Relaxed surfaces of Ta2C6Ti7As2Sn2 (P2/m)

Miller indices refer to the conventional cell with roughly a = 5.5 Å, b = 3.2 Å, c = 29.4 Å, beta = 90.0°. A slab's termination, or an adsorbate's site, needn't be the most stable one. Unless it was free, the lattice is the bulk crystal's, which may come from another functional.

A (001) slab (4 As, 12 C, 4 Sn, 4 Ta and 14 Ti atoms), relaxed in r2SCAN:
38
Lattice="3.1897 0 0 0 5.5196 0 0 0 40.9571" pbc="T T F"
Sn 1.595 2.758 7.225
Sn 0 5.511 7.23
Ti 1.595 0.929 9.727
Ti 0 3.665 9.745
C 0 1.838 10.772
C 1.595 4.593 10.769
Ti 1.595 2.759 12.078
Ta 0 5.516 12.074
C 1.595 0.926 13.346
C 0 3.673 13.343
Ti 0 1.847 14.418
Ti 1.595 4.589 14.436
As 0 0.001 16.262
As 1.595 2.757 16.265
Ti 0 1.839 18.104
Ti 1.595 4.599 18.103
C 1.595 0.92 19.181
C 0 3.68 19.182
Ta 0 0 20.479
Ta 1.595 2.76 20.479
C 0 1.839 21.776
C 1.595 4.6 21.776
Ti 1.595 0.92 22.854
Ti 0 3.681 22.853
As 1.595 2.763 24.692
As 0 5.518 24.695
Ti 1.595 0.931 26.522
Ti 0 3.672 26.539
C 0 1.847 27.614
C 1.595 4.594 27.612
Ta 0 0.003 28.883
Ti 1.595 2.761 28.879
C 1.595 0.927 30.188
C 0 3.681 30.185
Ti 0 1.854 31.212
Ti 1.595 4.59 31.23
Sn 0 0.009 33.727
Sn 1.595 2.761 33.733

A (110) slab (16 As, 48 C, 16 Sn, 16 Ta and 56 Ti atoms), relaxed in r2SCAN with the first 76 atoms held:
152
Lattice="6.3749 0 0 0.0116 28.9792 0 0 0 28.7099" pbc="T T F"
Ti 3.18 6.056 12.049
Ti 3.185 18.239 12.049
Ti 3.186 2.377 12.053
Ti 6.373 2.378 12.053
Ti 0.009 6.038 12.058
C 0.008 9.701 12.057
C 3.186 9.7 12.051
Ti 0.015 18.216 12.059
C 0.013 21.844 12.057
C 3.192 21.843 12.052
C 3.198 27.684 12.054
C 6.385 27.684 12.054
Ta 1.591 0.001 12.974
Ta 4.779 0.001 12.974
As 1.594 4.216 12.975
As 4.778 4.218 12.973
Ti 1.594 8.405 12.974
Ta 4.782 8.407 12.974
Sn 1.591 13.029 12.971
Sn 4.789 13.029 12.977
Sn 1.603 15.951 12.977
Sn 4.781 15.952 12.971
Ti 1.6 20.576 12.974
Ta 4.788 20.574 12.974
As 1.6 24.765 12.973
As 4.791 24.763 12.975
C 3.185 1.297 13.894
C 6.372 1.297 13.894
C 0.003 7.138 13.896
C 3.181 7.137 13.891
Ti 0.01 10.741 13.899
Ti 3.18 10.764 13.889
C 0.009 19.281 13.897
C 3.187 19.279 13.892
Ti 0.015 22.925 13.9
Ti 3.185 22.942 13.89
Ti 3.197 26.602 13.896
Ti 6.384 26.603 13.895
Ti 1.59 2.378 14.815
Ti 4.777 2.379 14.814
Ti 4.788 6.039 14.82
Ti 1.584 6.057 14.81
C 1.59 9.7 14.813
C 4.787 9.702 14.818
Ti 1.589 18.24 14.81
Ti 4.794 18.217 14.821
C 1.596 21.843 14.814
C 4.792 21.844 14.819
C 1.602 27.684 14.816
C 4.789 27.684 14.815
Ta 3.183 0.001 15.736
Ta 6.37 0.001 15.736
As 3.182 4.218 15.734
As 6.373 4.217 15.736
Ta 3.186 8.407 15.736
Ti 6.373 8.406 15.735
Sn 3.193 13.029 15.739
Sn 6.37 13.03 15.733
Sn 0.007 15.952 15.739
Sn 3.185 15.952 15.733
Ta 3.192 20.574 15.736
Ti 6.379 20.576 15.736
As 3.195 24.764 15.737
As 6.379 24.765 15.735
C 1.589 1.297 16.656
C 4.776 1.297 16.656
C 1.585 7.137 16.653
C 4.782 7.139 16.658
Ti 4.789 10.742 16.661
Ti 1.584 10.765 16.651
C 1.591 19.28 16.653
C 4.788 19.282 16.659
Ti 1.589 22.943 16.652
Ti 4.794 22.925 16.661
Ti 1.601 26.603 16.657
Ti 4.788 26.604 16.657
As 1.605 24.767 7.185
As 4.788 24.771 7.178
Ti 0.01 22.999 8.484
Ti 3.196 22.984 8.498
Ti 3.197 26.536 8.479
Ti 6.384 26.535 8.48
Ti 3.189 10.534 8.611
Ti 0.009 10.744 8.751
C 1.593 9.56 9.338
C 4.791 9.57 9.334
C 1.599 21.85 9.294
C 4.795 21.858 9.299
C 1.603 27.704 9.275
C 4.791 27.703 9.276
Sn 3.195 13.032 9.608
Sn 3.212 15.934 9.951
Sn 0.044 16.031 9.98
Sn 0.01 13.147 10.178
As 0.011 24.768 10.22
As 3.195 24.77 10.217
Ti 3.19 20.639 10.35
Ta 3.197 28.892 10.344
Ta 6.385 28.891 10.343
Ta 0.01 8.423 10.403
Ti 3.179 8.393 10.419
Ta 0.016 20.648 10.361
C 1.592 1.304 11.117
C 4.78 1.304 11.116
C 4.792 19.283 11.144
C 1.595 7.095 11.166
C 4.781 7.087 11.156
Ti 1.615 10.803 11.172
Ti 4.765 10.817 11.155
C 1.598 19.297 11.154
Ti 1.618 22.97 11.19
Ti 4.774 22.983 11.176
Ti 1.603 26.549 11.188
Ti 4.791 26.547 11.188
Ti 3.183 2.434 17.522
Ti 6.37 2.432 17.521
Ti 3.2 5.998 17.534
Ti 6.356 6.011 17.52
Ti 6.359 18.179 17.538
C 6.379 21.886 17.544
C 3.182 9.698 17.566
C 6.376 9.684 17.556
Ti 3.208 18.164 17.555
C 3.192 21.894 17.554
C 3.194 27.677 17.593
C 6.382 27.677 17.593
Ta 1.583 8.334 18.349
Ta 1.588 20.559 18.307
Ti 4.794 20.588 18.291
Ta 1.589 0.09 18.367
Ta 4.776 0.09 18.366
Ti 4.784 8.343 18.36
As 1.588 4.213 18.49
As 4.779 4.211 18.493
Sn 1.589 15.834 18.532
Sn 1.555 12.951 18.73
Sn 4.761 13.047 18.759
Sn 4.779 15.949 19.102
C 3.183 1.278 19.434
C 6.37 1.278 19.435
C 3.178 7.123 19.411
C 6.375 7.131 19.416
C 3.182 19.411 19.376
C 6.38 19.421 19.372
Ti 1.589 18.237 19.959
Ti 4.784 18.447 20.099
Ti 1.59 2.446 20.23
Ti 4.776 2.445 20.231
Ti 1.589 5.982 20.226
Ti 4.778 5.997 20.211
As 3.186 4.21 21.532
As 6.368 4.214 21.525

A (10-1) slab (8 As, 24 C, 8 Sn, 8 Ta and 28 Ti atoms), relaxed in r2SCAN with the first 44 atoms held:
76
Lattice="3.1897 0 0 0 29.5027 0 0 0 30.033" pbc="T T F"
C 0 8.147 11.868
Ta 0 19.175 12.09
C 0 29.05 12.099
Ti 1.595 6.703 12.526
C 1.595 26.332 12.517
C 1.595 17.729 12.758
As 0 23.29 12.872
Ti 1.595 0.438 13.206
C 0 5.286 13.188
Sn 1.595 11.245 13.396
Ti 1.595 21.327 13.447
Ti 0 16.535 13.47
Ta 0 27.432 13.663
Ti 1.595 4.035 13.88
Ti 0 8.827 13.856
Sn 1.595 14.118 13.93
C 0 20.076 14.139
Ti 1.595 24.924 14.12
As 0 2.072 14.455
C 1.595 7.633 14.569
Ti 1.595 18.659 14.801
C 1.595 28.533 14.81
Ta 0 6.187 15.236
C 0 25.815 15.227
C 0 17.215 15.458
As 1.595 22.774 15.587
C 1.595 4.766 15.909
Ti 0 29.422 15.916
Sn 0 10.729 16.095
Ti 0 20.796 16.135
Ti 1.595 15.998 16.157
Ta 1.595 26.915 16.374
Ti 0 3.531 16.613
Ti 1.595 8.329 16.591
Sn 0 13.598 16.653
C 1.595 19.561 16.839
Ti 0 24.408 16.832
As 1.595 1.553 17.161
C 0 7.112 17.29
Ta 0 18.14 17.512
C 0 28.015 17.521
Ti 1.595 5.668 17.947
C 1.595 25.297 17.938
C 1.595 16.694 18.179
As 0 24.396 7.185
Ti 1.595 22.41 8.139
C 0 21.166 8.737
Ti 1.595 25.879 8.791
Ti 1.595 19.759 9.526
C 0 26.876 9.795
C 0 18.277 10.034
As 1.595 23.82 10.172
Sn 0 11.693 10.522
Ti 1.595 17.086 10.705
Ti 0 21.862 10.775
Sn 0 14.636 10.876
Ta 1.595 27.837 11.067
Ti 1.595 9.37 11.339
C 1.595 20.607 11.436
Ti 0 25.377 11.454
C 0 4.253 18.6
Ti 1.595 28.966 18.583
Ti 0 15.445 18.696
Ta 0 26.509 18.97
Ti 1.595 2.952 19.244
Sn 1.595 10.192 19.176
Ti 0 7.756 19.303
Sn 1.595 13.132 19.53
As 0 1.024 19.87
C 1.595 6.568 20.001
C 1.595 27.469 20.242
Ta 0 5.075 20.501
Ti 0 28.465 21.245
C 1.595 3.711 21.336
Ti 0 2.433 21.902
As 1.595 0.443 22.853

A (100) slab (8 As, 24 C, 8 Sn, 8 Ta and 28 Ti atoms), relaxed in r2SCAN with the first 38 atoms held:
76
Lattice="3.1897 0 0 0 28.9792 0 0 0 28.7003" pbc="T T F"
Ti 0 2.376 12.05
C 0 27.683 12.048
Ti 0 6.055 12.058
C 0 9.698 12.053
Ti 0 18.238 12.058
C 0 21.841 12.052
Ta 1.595 -0.001 12.968
As 1.595 4.214 12.967
Ti 1.595 8.403 12.969
Sn 1.595 13.027 12.975
Sn 1.595 15.949 12.962
Ti 1.595 20.574 12.967
As 1.595 24.763 12.97
C 0 1.294 13.889
C 0 7.135 13.885
Ti 0 10.738 13.879
C 0 19.278 13.883
Ti 0 22.922 13.878
Ti 0 26.601 13.887
Ti 1.595 2.376 14.81
Ti 1.595 6.036 14.799
C 1.595 9.699 14.802
Ti 1.595 18.214 14.797
C 1.595 21.841 14.801
C 1.595 27.681 14.808
Ta 0 -0.003 15.728
As 0 4.214 15.731
Ta 0 8.404 15.729
Sn 0 13.026 15.723
Sn 0 15.949 15.734
Ta 0 20.57 15.727
As 0 24.76 15.725
C 1.595 1.293 16.648
Ti 1.595 26.598 16.646
C 1.595 7.133 16.655
Ti 1.595 10.761 16.659
C 1.595 19.275 16.654
Ti 1.595 22.938 16.658
As 1.595 24.775 7.173
Ti 0 22.997 8.483
Ti 0 26.54 8.474
Ti 0 10.681 8.674
C 1.595 9.585 9.329
C 1.595 21.841 9.276
C 1.595 27.705 9.27
Sn 0 13.11 9.925
Sn 0 16.008 9.972
As 0 24.772 10.209
Ta 0 28.893 10.339
Ta 0 8.431 10.409
Ta 0 20.655 10.356
C 1.595 1.304 11.112
C 1.595 19.297 11.147
C 1.595 7.093 11.156
Ti 1.595 10.83 11.176
Ti 1.595 22.997 11.181
Ti 1.595 26.549 11.182
Ti 0 2.431 17.513
Ti 0 6.017 17.528
Ti 0 18.189 17.528
C 0 21.884 17.54
C 0 9.691 17.552
C 0 27.673 17.584
Ti 1.595 20.583 18.292
Ta 1.595 0.086 18.357
Ti 1.595 8.343 18.35
As 1.595 4.208 18.483
Sn 1.595 13.001 18.735
Sn 1.595 15.902 18.778
C 0 1.274 19.426
C 0 7.098 19.392
C 0 19.404 19.354
Ti 1.595 18.358 20.008
Ti 1.595 2.442 20.222
Ti 1.595 5.984 20.211
As 0 4.208 21.522

A (211) slab (20 As, 60 C, 20 Sn, 20 Ta and 70 Ti atoms), relaxed in r2SCAN with the first 82 atoms held:
190
Lattice="8.4358 0 0 2.421 29.0536 0 0 0 26.954" pbc="T T F"
C 1.815 9.7 11.231
C 6.628 1.268 11.316
Ti 5.431 20.596 11.314
Ta 8.438 8.385 11.48
C 7.241 27.711 11.478
C 3.625 19.28 11.571
As 5.431 24.775 11.613
Ti 4.82 2.321 11.74
C 6.625 7.093 11.73
Sn 8.443 12.994 11.816
Ti 1.821 18.193 11.846
Ti 3.629 22.914 11.837
Ta 5.433 28.979 11.917
Ti 4.815 5.991 11.998
Ti 6.624 10.711 11.988
Sn 8.437 15.91 12.018
C 1.819 21.811 12.104
Ti 3.625 26.583 12.094
As 3.014 4.13 12.221
C 4.82 9.625 12.263
C 1.204 1.193 12.357
Ta 8.442 20.52 12.355
Ti 3.014 8.308 12.52
C 10.252 27.637 12.518
C 6.63 19.204 12.604
As 8.445 24.698 12.657
Ti 7.831 2.247 12.78
C 1.208 7.019 12.779
Sn 3.012 12.921 12.848
Ti 4.819 18.143 12.873
Ti 6.629 22.858 12.864
Ti 1.213 10.612 13.043
Ta 8.445 28.904 12.958
Ti 7.84 5.898 13.052
Sn 3.021 15.835 13.068
C 4.824 21.736 13.137
Ti 6.637 26.508 13.136
As 6.023 4.057 13.259
C 7.839 9.551 13.312
C 4.216 1.118 13.398
Ti 3.019 20.447 13.396
Ta 6.026 8.235 13.561
C 4.829 27.562 13.559
C 9.649 19.131 13.653
As 3.018 24.625 13.695
Ti 2.407 2.172 13.822
C 4.213 6.944 13.812
Sn 6.031 12.845 13.898
Ti 7.844 18.044 13.928
Ti 9.653 22.765 13.918
Ta 3.021 28.83 13.999
Ti 2.403 5.841 14.079
Ti 4.212 10.562 14.07
Sn 6.025 15.761 14.1
C 7.843 21.662 14.186
Ti 9.649 26.434 14.176
As 0.602 3.981 14.303
C 2.407 9.475 14.345
C 7.227 1.044 14.438
Ta 6.03 20.371 14.436
Ti 9.037 8.159 14.602
C 7.84 27.488 14.6
C 4.218 19.055 14.685
As 6.033 24.549 14.739
Ti 5.419 2.098 14.862
C 7.232 6.87 14.861
Sn 9.035 12.771 14.93
Ti 4.216 22.708 14.946
Ti 2.407 17.994 14.955
Ta 6.032 28.755 15.04
Ti 5.428 5.748 15.134
Ti 7.237 10.463 15.125
Sn 9.044 15.685 15.15
C 2.412 21.587 15.218
Ti 4.225 26.359 15.217
As 3.611 3.908 15.341
C 5.426 9.402 15.394
C 1.804 0.969 15.48
Ti 9.042 20.298 15.477
Ta 3.614 8.086 15.643
C 2.417 27.413 15.641
C 7.236 18.981 15.734
As 9.979 25.083 7.158
Ti 8.376 23.116 7.825
C 6.677 21.965 8.089
As 4.676 25.019 8.15
Ti 8.387 26.927 8.074
Sn 7.644 13.148 8.447
Ta 4.929 20.725 8.462
C 6.67 28.041 8.469
Sn 8.08 16.084 8.634
C 3.149 19.424 8.57
Ti 2.87 23.297 8.758
Ti 9.914 18.326 8.876
Ta 2.486 0.171 9.042
C 9.577 22.077 8.999
Ti 2.863 26.65 8.995
Ti 5.938 10.816 9.069
C 0.72 1.422 9.334
C 4.271 9.704 9.302
Ti 7.777 20.801 9.431
As 7.776 24.928 9.436
C 9.589 27.829 9.379
Sn 2.25 13.073 9.549
As 5.686 4.309 9.647
C 6.018 19.445 9.553
Ti 7.364 2.414 9.721
Ta 2.507 8.484 9.677
Sn 2.557 15.931 9.693
Ti 5.958 23.136 9.672
C 0.739 7.183 9.766
Ti 4.225 18.295 9.863
Ti 5.934 26.649 9.886
Ti 7.393 6.152 10.01
C 4.2 21.981 9.965
Ta 7.797 29.043 9.977
Ti 8.919 10.912 10.073
C 7.196 9.753 10.186
C 3.605 1.323 10.281
Ta 2.397 20.692 10.254
C 4.198 27.764 10.378
Sn 5.351 13.103 10.506
C 9.033 19.342 10.485
Ti 5.379 8.491 10.616
As 2.388 24.845 10.594
C 3.606 7.184 10.748
Sn 5.512 15.939 10.727
Ti 1.811 2.376 10.767
Ti 7.234 18.26 10.777
Ti 9.001 23.038 10.849
Ta 10.834 29.004 10.832
Ti 3.637 10.817 10.939
As 8.479 4.196 11.045
Ti 1.819 6.048 11.045
C 7.207 21.914 11.081
Ti 9.011 26.603 11.115
Ti 8.471 2.077 15.842
C 1.825 6.775 15.876
Ti 7.227 22.608 15.934
As 9.016 24.475 15.934
Ti 8.455 5.663 16.089
Ti 5.439 17.844 16.055
Ta 9.066 28.734 16.121
Ti 1.803 10.44 16.189
Sn 3.554 12.733 16.218
C 5.434 21.516 16.234
Ti 7.24 26.301 16.193
Ta 3.67 20.194 16.349
As 6.658 3.834 16.365
Sn 3.709 15.572 16.43
C 8.429 9.343 16.462
C 4.846 0.919 16.578
Ti 6.634 7.984 16.703
C 5.44 27.354 16.676
C 1.852 18.934 16.783
Ti 8.561 17.8 16.871
C 4.864 6.695 17.011
Ti 10.068 22.47 16.969
Ta 3.668 28.691 16.982
Ti 3.11 2.032 17.069
Ti 4.814 10.353 17.116
C 8.307 21.464 17.157
Ti 10.116 26.288 17.246
Ti 3.124 5.527 17.34
Sn 6.494 12.721 17.285
Ti 6.55 20.21 17.29
As 3.32 24.366 17.272
C 3.015 9.248 17.429
Sn 6.815 15.595 17.414
As 1.271 3.752 17.514
Ta 1.259 7.881 17.535
C 7.891 0.853 17.578
C 8.321 27.267 17.624
C 4.773 18.934 17.658
Ti 3.096 17.841 17.897
Ta 6.558 28.511 17.914
Ti 6.181 2.033 17.963
C 7.905 6.604 17.97
Ti 7.552 10.3 18.111
Ti 6.178 5.411 18.182
Sn 9.399 12.576 18.321
C 5.895 9.232 18.362
C 2.374 0.643 18.485
Ti 4.13 7.964 18.513
Sn 1.371 15.514 18.471
As 4.374 3.659 18.82
Ti 0.656 1.758 18.881
C 2.361 6.679 18.879
Ti 0.662 5.537 19.146
As 7.492 3.592 19.802

A (101) slab (8 As, 24 C, 8 Sn, 8 Ta and 28 Ti atoms), relaxed in r2SCAN with the first 50 atoms held:
76
Lattice="3.1897 0 0 0 29.4977 0 0 0 30.6715" pbc="T T F"
C 1.595 22.315 11.701
C 1.595 1.445 11.938
Ti 0 6.294 11.961
As 0 25.355 12.063
Ti 1.595 8.771 12.416
Ti 0 2.679 12.641
Ti 1.595 27.333 12.623
Ta 0 21.24 12.849
Ti 0 11.236 12.873
As 1.595 4.656 13.198
Ti 1.595 23.74 13.32
C 0 28.568 13.326
C 0 7.697 13.553
Sn 0 16.701 13.72
Ta 1.595 0.515 13.988
C 1.595 10.387 13.974
C 1.595 20.141 14.002
Sn 0 13.827 14.256
C 0 22.831 14.423
C 0 1.96 14.65
Ti 1.595 6.788 14.656
As 1.595 25.872 14.778
Ta 0 9.288 15.127
Ti 0 19.292 15.103
Ti 0 27.849 15.335
Ti 1.595 3.195 15.352
Ti 1.595 11.777 15.599
Ti 1.595 21.757 15.56
As 0 5.173 15.913
Ti 0 24.234 16.015
C 1.595 29.083 16.038
C 1.595 8.213 16.275
Sn 1.595 17.213 16.419
Ta 0 1.03 16.699
C 0 10.902 16.696
C 0 20.656 16.702
Sn 1.595 14.345 16.979
C 1.595 23.345 17.124
C 1.595 2.475 17.361
Ti 0 7.324 17.383
As 0 26.385 17.486
Ti 1.595 9.801 17.839
Ti 1.595 19.781 17.799
Ti 1.595 28.364 18.046
Ti 0 3.709 18.063
Ta 0 22.27 18.272
As 1.595 5.686 18.62
C 0 0.101 18.748
Ti 1.595 24.77 18.742
C 0 8.728 18.975
Ti 0 10.223 7.84
C 1.595 9.226 8.62
Sn 0 12.909 8.623
As 1.595 24.806 9.067
Ta 0 8.309 9.905
Ti 0 26.785 10.018
Ti 1.595 10.773 10.234
C 1.595 28.092 10.562
Ti 0 23.315 10.676
C 1.595 7.135 10.882
C 0 9.846 11.326
Sn 1.595 13.517 11.334
Ta 0 29.449 11.411
Ta 1.595 1.595 19.277
Sn 0 17.538 19.382
C 1.595 21.179 19.373
C 0 23.907 19.802
Ti 1.595 7.749 20.01
C 0 2.953 20.127
Ti 0 20.309 20.464
Ti 1.595 4.261 20.669
Ti 1.595 22.771 20.777
As 0 6.251 21.608
C 0 21.835 22.05
Sn 1.595 18.189 22.081
Ti 1.595 20.893 22.834

A (212) slab (20 As, 60 C, 20 Sn, 20 Ta and 70 Ti atoms), relaxed in r2SCAN with the first 84 atoms held:
190
Lattice="8.4358 0 0 -3.6027 29.2769 0 0 0 27.4632" pbc="T T F"
C 3.62 7.163 11.482
As -0.593 24.956 11.582
C 6.628 1.233 11.679
As 0 4.174 11.75
Ti 1.816 6.025 11.674
Ti -2.394 23.084 11.672
C 1.217 27.895 11.655
C 4.231 21.966 11.86
Ti 3.626 10.728 12
Sn 5.424 13.045 11.97
Ta 2.419 20.66 12.018
Ti 4.82 2.254 12.177
C 1.815 9.651 12.194
C 0.606 19.329 12.173
Ti -2.399 26.726 12.19
Ta -0.591 29.128 12.184
Ta 0.002 8.32 12.349
Sn 5.433 15.935 12.397
Ti -1.205 18.252 12.367
C 6.625 7.014 12.507
As 2.421 24.806 12.617
C 1.204 1.085 12.712
Ti 4.815 5.896 12.695
Ti 0.605 22.955 12.693
C 4.229 27.747 12.688
As 3.014 4.024 12.786
C -1.199 21.817 12.885
Ti 6.624 10.605 13.022
Sn 0.008 12.894 13.012
Ti 5.431 20.513 13.052
Ti 7.831 2.106 13.21
C 4.82 9.502 13.219
C 3.625 19.182 13.214
Ti 0.613 26.577 13.223
Ta 2.421 28.98 13.216
Ti 3.014 8.17 13.381
Sn 0.001 15.789 13.421
Ti 1.821 18.078 13.411
C 1.208 6.866 13.548
As -3.005 24.66 13.647
C 4.216 0.936 13.745
Ti -0.596 5.728 13.74
Ti 3.629 22.787 13.738
C -1.195 27.598 13.721
As 6.023 3.877 13.816
C 1.819 21.669 13.926
Sn 3.012 12.748 14.036
Ti 1.213 10.432 14.066
Ta 0.007 20.363 14.084
Ti 2.407 1.957 14.243
C -1.806 19.033 14.239
Ta -3.003 28.832 14.249
C -0.597 9.354 14.26
Ti 3.625 26.429 14.256
Ta 6.026 8.024 14.415
Ti 4.819 17.955 14.433
Sn 3.021 15.639 14.463
C 4.213 6.717 14.573
As 0.009 24.509 14.683
C 7.227 0.788 14.778
Ti 2.403 5.599 14.761
Ti -1.807 22.658 14.759
C 1.817 27.45 14.753
As 0.602 3.727 14.851
C 4.824 21.52 14.951
Ti 4.212 10.308 15.087
Sn 6.031 12.598 15.078
Ti 3.019 20.216 15.118
Ti 5.419 1.81 15.276
C 2.407 9.205 15.284
C 1.213 18.885 15.28
Ti -1.799 26.28 15.289
Ta 0.009 28.683 15.282
Ti 0.602 7.873 15.447
Sn 6.025 15.492 15.487
Ti -0.592 17.781 15.477
C 7.232 6.569 15.614
As 3.018 24.363 15.713
C 1.804 0.64 15.811
Ti 5.428 5.431 15.806
Ti 1.217 22.491 15.804
C 4.829 27.302 15.787
As 3.611 3.581 15.882
C -0.593 21.372 15.992
As 3.96 25.581 7.164
Ti 2.364 23.565 7.699
C 0.671 22.394 7.877
As -1.342 25.442 8.148
C 5.601 19.838 8.178
Ta -1.064 21.139 8.187
Ti 2.364 27.356 8.205
Ti 3.977 18.777 8.381
Ti 5.294 23.68 8.631
C 0.645 28.443 8.68
Sn 4.836 13.412 8.77
C 3.567 22.444 8.793
Sn 4.962 16.298 8.97
Ti 1.762 21.141 9.146
Ti -3.16 27.013 9.102
C 0.019 19.775 9.188
Ta 2.486 0.309 9.336
Ti -1.758 18.624 9.426
As 1.754 25.266 9.423
Ti -0.057 23.455 9.546
C 3.566 28.164 9.571
C 0.72 1.545 9.725
Sn -0.634 13.262 9.807
C -1.813 22.288 9.76
Sn -0.503 16.171 10.011
Ta 4.827 20.991 9.956
Ti -0.089 26.952 9.992
Ti 5.904 10.955 10.093
C 3.013 19.598 10.076
Ti 7.373 2.512 10.199
As 5.686 4.386 10.241
Ta 5.375 0.054 10.254
C 4.272 9.796 10.268
Ti 1.199 18.523 10.354
C 0.728 7.25 10.53
Ta 2.506 8.551 10.546
Sn 2.475 13.088 10.524
As 4.804 25.101 10.569
C -1.825 28.029 10.56
C 3.604 1.366 10.655
Ti 7.385 6.187 10.733
Ti 2.986 23.278 10.702
C 1.189 22.141 10.862
C 7.185 9.788 11.146
Ti 0.47 10.952 11.114
Sn 2.447 16.011 11.074
Ti -0.608 20.828 11.078
Ta 4.811 29.235 11.102
Ti 1.807 2.387 11.221
C 6.033 19.474 11.205
Ti 2.989 26.815 11.217
Ti 4.235 18.357 11.328
Ti 5.383 8.487 11.477
Ta -2.358 20.049 15.994
Ti -1.205 10.164 16.144
Ti 0.033 1.719 16.25
Ti 1.214 26.148 16.246
C 5.42 9.07 16.276
Ti 2.555 17.61 16.336
C 4.275 18.751 16.339
Ta 3.633 7.709 16.405
Sn 0.571 12.533 16.379
Ta 3.043 28.579 16.363
C 1.82 6.405 16.605
Ti 0.013 5.279 16.746
Ti 4.054 22.308 16.741
C -0.584 27.168 16.812
C 4.847 0.507 16.905
As 6.656 3.433 16.899
Ti 0.53 19.993 16.927
C 2.297 21.264 16.9
Sn 0.529 15.453 16.975
Ti 1.809 10.028 17.115
C -1.247 18.694 17.189
As -2.692 24.146 17.197
Ta -2.355 28.48 17.213
Ti 4.081 26.03 17.27
C -0.011 8.95 17.382
Ti 5.549 17.554 17.385
Ti 3.11 1.584 17.472
Ti 6.615 7.542 17.501
Sn 3.54 12.358 17.45
Sn 3.629 15.268 17.63
C 4.857 6.245 17.727
C 2.297 26.994 17.74
C 7.889 0.371 17.896
As 1.269 3.27 18.037
Ti 3.118 5.058 17.975
Ti 4.767 9.88 18.065
Ta 0.535 28.228 18.129
Ta 1.253 7.398 18.328
C 2.989 8.776 18.307
Ti 6.18 1.524 18.365
Sn 6.503 12.187 18.518
C -0.544 6.095 18.686
Sn -1.826 15.076 18.706
C 2.375 0.095 18.784
Ti 6.168 4.886 18.818
Ti -0.964 9.679 19.122
Ti 0.657 1.183 19.259
As 4.369 3.09 19.33
Ti 4.095 7.401 19.3
C 5.846 8.667 19.263
C 2.349 6.107 19.592
Ti 0.652 4.948 19.78
As 7.49 2.954 20.301
